Relaxed point defects in Li3CuSiS4 (Pnma)

Each is one defect in a periodic cell, named by the atoms that it adds and removes. Nearby atoms may have rearranged, and its site needn't be the most stable one. Unless it was free, the lattice is the bulk crystal's, which may come from another functional.

P in place of one S atom (Cu8Li24PS31Si8, charge +1), loosely relaxed in r2SCAN:
72
Lattice="0 7.3838 -6.0632 0 7.3838 6.0632 14.0409 0 0" pbc="T T T"
Li 2.513 7.351 -5.004
S 11.9 7.247 -4.665
S 7.856 5.552 -4.51
S 4.845 7.304 -4.423
Li 9.541 7.379 -4.131
Si 12.816 5.467 -3.912
Cu 12.95 9.104 -3.832
Li 7.04 7.425 -3.073
Li 7.012 3.711 -3.027
Si 1.522 9.438 -2.421
Cu 1.161 5.599 -2.296
Li 4.515 3.68 -1.974
Li 4.61 11.124 -1.972
Li 4.588 7.415 -1.917
S 12.802 5.418 -1.802
S 9.172 3.611 -1.587
S 9.168 7.503 -1.615
S 6.173 9.248 -1.56
S 9.112 11.001 -1.648
S 13.209 1.81 -1.468
S 2.139 3.686 -1.512
S 13.661 8.832 -1.536
S 2.279 11.143 -1.475
P 1.616 7.522 -1.383
S 5.847 5.539 -1.298
S 5.858 12.979 -1.27
Li 11.494 3.568 -1.046
Li 11.435 7.172 -0.958
Li 11.288 11.312 -0.934
Si 8.198 1.859 -0.826
Cu 8.294 5.564 -0.79
Si 8.196 9.245 -0.83
Cu 8.279 12.943 -0.791
Li 0.001 3.731 -0.047
Li 0.037 10.976 -0.036
Li 13.99 7.581 0.574
Cu 5.735 1.844 0.79
Si 5.834 5.545 0.819
Cu 5.752 9.248 0.787
Si 5.827 12.944 0.846
Li 2.599 3.84 0.895
Li 2.541 11.133 1.121
Li 2.499 7.415 1.166
S 8.182 1.851 1.292
S 8.179 9.25 1.284
S 11.861 11.085 1.37
S 0.795 12.891 1.407
S 11.941 3.655 1.508
S 0.811 5.548 1.489
S 7.853 5.556 1.545
S 11.825 7.199 1.511
S 1.306 1.974 1.573
S 4.869 3.801 1.595
S 4.853 7.303 1.567
S 4.868 11.185 1.604
S 1.151 9.285 1.755
Li 9.54 3.711 1.912
Li 9.472 7.387 1.982
Li 9.515 11.092 1.993
Si 12.847 5.441 2.243
Cu 12.664 9.192 2.32
Li 7.04 3.648 2.942
Li 7.005 7.384 3.05
Cu 1.351 5.645 3.752
Si 1.187 9.28 3.868
Li 4.521 7.427 4.087
S 12.922 5.437 4.358
S 9.173 7.496 4.464
S 6.177 9.244 4.515
S 2.187 7.55 4.621
Li 11.519 7.341 4.941
Li 14.037 7.274 5.944
